Relaxed structures: F-43m AlAs(111)B on R-3m GaGeTe(0001)

4 cells of AlAs(111)B on 4 of GaGeTe(0001), with [1-10] along [1-210]; the film is strained by +1.2% and +1.2% in the plane and −0.5% along its normal. The learned potential PET-MAD placed the film on the substrate, for up to three pairs of terminations. DFT then relaxed up to 6 Å on each side of the interface, with the rest of the substrate held and the rest of the film rigid, and the same atoms of each slab alone.

The interface (28 Al, 28 As, 16 Ga, 16 Ge and 16 Te atoms), relaxed in r2SCAN+rVV10:
104
Lattice="8.1077 0 0 -4.0539 7.0215 0 0 0 57.6" pbc="T T F"
Te 0.008 0.002 7.254
Te 4.062 0.002 7.254
Te -2.019 3.513 7.254
Te 2.035 3.513 7.254
Ga 2.033 1.173 8.511
Ga 6.087 1.173 8.511
Ga 0.007 4.684 8.511
Ga 4.06 4.684 8.511
Ge 2.028 1.17 10.934
Ge 6.082 1.17 10.934
Ge 0.001 4.681 10.934
Ge 4.055 4.681 10.934
Ge 0 2.341 11.746
Ge 4.054 2.341 11.746
Ge -2.027 5.851 11.746
Ge 2.027 5.851 11.746
Ga 0 2.341 14.17
Ga 4.054 2.341 14.17
Ga -2.027 5.851 14.17
Ga 2.027 5.851 14.17
Te 0 0 15.43
Te 4.054 0 15.43
Te -2.027 3.511 15.43
Te 2.027 3.511 15.43
Te 0 2.341 18.996
Te 4.054 2.341 18.996
Te -2.027 5.851 18.996
Te 2.027 5.851 18.996
Ga 0 0 20.256
Ga 4.054 0 20.256
Ga -2.027 3.511 20.256
Ga 2.027 3.511 20.256
Ge 0 0 22.681
Ge 4.054 0 22.681
Ge -2.027 3.511 22.681
Ge 2.027 3.511 22.681
Ge 2.024 1.172 23.504
Ge 6.078 1.178 23.478
Ge -0.008 4.679 23.478
Ge 4.058 4.679 23.476
Ga 2.013 1.179 25.947
Ga 6.067 1.32 25.903
Ga -0.137 4.619 25.904
Ga 4.172 4.615 25.902
Te 2.02 5.856 26.905
Te -0.005 2.344 27.256
Te 4.035 2.343 27.255
Te -2.038 5.869 27.256
Al 2.015 5.859 29.628
As 2.028 1.17 30.517
As 6.081 1.058 30.68
As 0.098 4.738 30.68
As 3.942 4.746 30.671
Al 6.076 3.515 31.263
Al 0.115 0.068 31.591
Al 3.939 0.066 31.594
Al 2.026 3.377 31.591
As -2.019 3.506 33.807
As 2.037 3.499 34.02
As -4.039 7.019 34.02
As 0.004 7.019 34.023
Al 0.011 2.334 34.764
Al 4.065 2.334 34.764
Al -2.016 5.845 34.764
Al 2.038 5.845 34.764
As 0.011 2.334 37.221
As 4.065 2.334 37.221
As -2.016 5.845 37.221
As 2.038 5.845 37.221
Al 2.038 1.164 38.02
Al 6.092 1.164 38.02
Al 0.011 4.675 38.02
Al 4.065 4.675 38.02
As 2.038 1.164 40.477
As 6.092 1.164 40.477
As 0.011 4.675 40.477
As 4.065 4.675 40.477
Al -2.016 3.504 41.277
Al 2.038 3.504 41.277
Al -4.043 7.015 41.277
Al 0.011 7.015 41.277
As -2.016 3.504 43.733
As 2.038 3.504 43.733
As -4.043 7.015 43.733
As 0.011 7.015 43.733
Al 0.011 2.334 44.533
Al 4.065 2.334 44.533
Al -2.016 5.845 44.533
Al 2.038 5.845 44.533
As 0.015 2.332 46.979
As 4.069 2.32 46.984
As -2 5.847 46.983
As 2.034 5.848 46.984
Al 4.071 4.672 47.723
Al 2.043 1.16 47.839
Al 6.096 1.16 47.841
Al 0.018 4.673 47.841
As 4.066 4.67 50.23
Al 0.013 0.162 50.337
As 2.243 1.04 50.309
As 5.892 1.042 50.31
Al -1.864 3.413 50.342
Al 1.889 3.411 50.335
As 0.013 4.904 50.31

The strained slab of F-43m AlAs(111)B alone (28 Al and 28 As atoms), relaxed in r2SCAN+rVV10:
56
Lattice="8.1077 0 0 -4.0539 7.0215 0 0 0 33.6" pbc="T T F"
Al -2.039 5.861 6.499
As 6.078 1.172 7.232
As 2.025 1.066 7.464
As -0.107 4.743 7.457
As 4.145 4.737 7.463
Al 2.021 3.517 7.999
Al 4.197 0.087 8.341
Al 7.959 0.087 8.345
Al 6.078 3.345 8.34
As 2.029 3.509 10.549
As -2.022 3.504 10.769
As -4.053 7.021 10.773
As 0.008 7.02 10.769
Al 0.006 2.337 11.509
Al 4.06 2.337 11.509
Al -2.021 5.847 11.509
Al 2.033 5.847 11.509
As 0.006 2.337 13.966
As 4.06 2.337 13.966
As -2.021 5.847 13.966
As 2.033 5.847 13.966
Al 2.033 1.166 14.765
Al 6.087 1.166 14.765
Al 0.006 4.677 14.765
Al 4.06 4.677 14.765
As 2.033 1.166 17.222
As 6.087 1.166 17.222
As 0.006 4.677 17.222
As 4.06 4.677 17.222
Al -2.021 3.507 18.022
Al 2.033 3.507 18.022
Al -4.048 7.018 18.022
Al 0.006 7.018 18.022
As -2.021 3.507 20.479
As 2.033 3.507 20.479
As -4.048 7.018 20.479
As 0.006 7.018 20.479
Al 0.006 2.337 21.278
Al 4.06 2.337 21.278
Al -2.021 5.847 21.278
Al 2.033 5.847 21.278
As 0.01 2.334 23.725
As 4.064 2.322 23.729
As -2.006 5.85 23.728
As 2.029 5.851 23.729
Al 4.066 4.674 24.468
Al 2.038 1.163 24.584
Al 6.09 1.163 24.587
Al 0.012 4.676 24.586
As 4.061 4.673 26.975
Al 0.007 0.165 27.082
As 2.238 1.043 27.054
As 5.887 1.045 27.056
Al -1.869 3.416 27.087
Al 1.884 3.413 27.081
As 0.008 4.906 27.055

The interface (28 Al, 28 As, 16 Ga, 16 Ge and 16 Te atoms), relaxed in r2SCAN+rVV10:
104
Lattice="8.1077 0 0 -4.0539 7.0215 0 0 0 60.48" pbc="T T F"
Te 0.008 0.002 7.609
Te 4.062 0.002 7.609
Te -2.019 3.513 7.609
Te 2.035 3.513 7.609
Ga 2.033 1.173 8.865
Ga 6.087 1.173 8.865
Ga 0.007 4.684 8.865
Ga 4.06 4.684 8.865
Ge 2.028 1.17 11.288
Ge 6.082 1.17 11.288
Ge 0.001 4.681 11.288
Ge 4.055 4.681 11.288
Ge 0 2.341 12.101
Ge 4.054 2.341 12.101
Ge -2.027 5.851 12.101
Ge 2.027 5.851 12.101
Ga 0 2.341 14.525
Ga 4.054 2.341 14.525
Ga -2.027 5.851 14.525
Ga 2.027 5.851 14.525
Te 0 0 15.785
Te 4.054 0 15.785
Te -2.027 3.511 15.785
Te 2.027 3.511 15.785
Te 0 2.341 19.351
Te 4.054 2.341 19.351
Te -2.027 5.851 19.351
Te 2.027 5.851 19.351
Ga 0 0 20.611
Ga 4.054 0 20.611
Ga -2.027 3.511 20.611
Ga 2.027 3.511 20.611
Ge 0 0 23.035
Ge 4.054 0 23.035
Ge -2.027 3.511 23.035
Ge 2.027 3.511 23.035
Ge 2.023 1.173 23.838
Ge 6.079 1.172 23.825
Ge -0.002 4.682 23.825
Ge 4.052 4.682 23.826
Ga 2.006 1.182 26.271
Ga 6.067 1.171 26.254
Ga -0.008 4.692 26.254
Ga 4.035 4.692 26.254
Te 4.048 2.35 27.504
Te -0.025 2.355 27.514
Te -2.038 5.852 27.504
Te 2.015 5.858 27.505
As 0.042 0.021 30.633
As 3.99 0.023 30.633
As 2.018 3.443 30.633
Al 6.071 0.573 31.714
Al 2.014 1.164 31.657
Al 0.501 4.967 31.714
Al 3.527 4.971 31.713
As 2.017 1.163 34.106
As 6.071 1.198 34.08
As -0.04 4.655 34.08
As 4.081 4.652 34.075
Al 0.006 2.324 34.882
Al 4.026 2.321 34.882
Al 2.02 5.842 34.868
Al -2.036 5.864 34.882
As -0.019 2.339 37.337
As 4.035 2.339 37.337
As -2.046 5.849 37.337
As 2.008 5.849 37.337
Al 2.008 3.509 38.136
Al 6.062 3.509 38.136
Al -0.019 7.02 38.136
Al 4.035 7.02 38.136
As 2.008 3.509 40.593
As 6.062 3.509 40.593
As -0.019 7.02 40.593
As 4.035 7.02 40.593
Al 2.008 1.169 41.392
Al 6.062 1.169 41.392
Al -0.019 4.679 41.392
Al 4.035 4.679 41.392
As 2.008 1.169 43.849
As 6.062 1.169 43.849
As -0.019 4.679 43.849
As 4.035 4.679 43.849
Al -0.019 2.339 44.648
Al 4.035 2.339 44.648
Al -2.046 5.85 44.648
Al 2.008 5.85 44.648
As -0.019 2.339 47.105
As 4.035 2.339 47.105
As -2.046 5.849 47.105
As 2.008 5.849 47.105
Al 4.019 0.008 47.789
Al 8.097 0.008 47.811
Al 2.003 3.495 47.809
Al 6.056 3.503 48.151
As 4.063 0.011 50.213
As 0.016 0.02 50.264
As 1.998 3.543 50.254
Al 2.044 1.191 50.469
As 6.069 3.501 50.857
Al 0.18 4.839 51.33
Al 3.81 4.812 51.298
Al 6.083 0.871 51.363
As 2.022 5.846 52.899

The strained slab of F-43m AlAs(111)B alone (28 Al and 28 As atoms), relaxed in r2SCAN+rVV10:
56
Lattice="8.1077 0 0 -4.0539 7.0215 0 0 0 35.84" pbc="T T F"
As 0.061 0.006 6.793
As 4.004 0.013 6.79
As 2.039 3.429 6.793
Al 6.088 0.592 7.848
Al 2.03 1.152 7.837
Al 0.492 4.94 7.847
Al 3.574 4.942 7.851
As 6.084 1.192 10.229
As -0.03 4.644 10.229
As 4.092 4.643 10.231
As 2.03 1.152 10.282
Al 0.02 2.313 11.044
Al 4.038 2.312 11.044
Al 2.029 5.834 11.026
Al -2.024 5.854 11.044
As 0.002 2.321 13.499
As 4.056 2.321 13.499
As -2.025 5.832 13.499
As 2.029 5.832 13.499
Al 2.029 3.492 14.299
Al 6.083 3.492 14.299
Al 0.002 7.003 14.299
Al 4.056 7.003 14.299
As 2.029 3.492 16.756
As 6.083 3.492 16.756
As 0.002 7.003 16.756
As 4.056 7.003 16.756
Al 2.029 1.151 17.555
Al 6.083 1.151 17.555
Al 0.002 4.662 17.555
Al 4.056 4.662 17.555
As 2.029 1.151 20.012
As 6.083 1.151 20.012
As 0.002 4.662 20.012
As 4.056 4.662 20.012
Al 0.002 2.321 20.811
Al 4.056 2.321 20.811
Al -2.025 5.832 20.811
Al 2.029 5.832 20.811
As 0.002 2.321 23.268
As 4.056 2.321 23.268
As -2.025 5.832 23.268
As 2.029 5.832 23.268
Al 2.024 3.478 23.972
Al -4.044 7.012 23.974
Al -0.014 7.012 23.952
Al 6.077 3.486 24.313
As 0.036 0.003 26.427
As 2.019 3.526 26.417
As 0.029 7.015 26.376
Al 2.065 1.174 26.631
As 6.09 3.484 27.02
Al 6.104 0.854 27.526
Al 0.201 4.822 27.493
Al 3.831 4.795 27.46
As 2.043 5.828 29.062
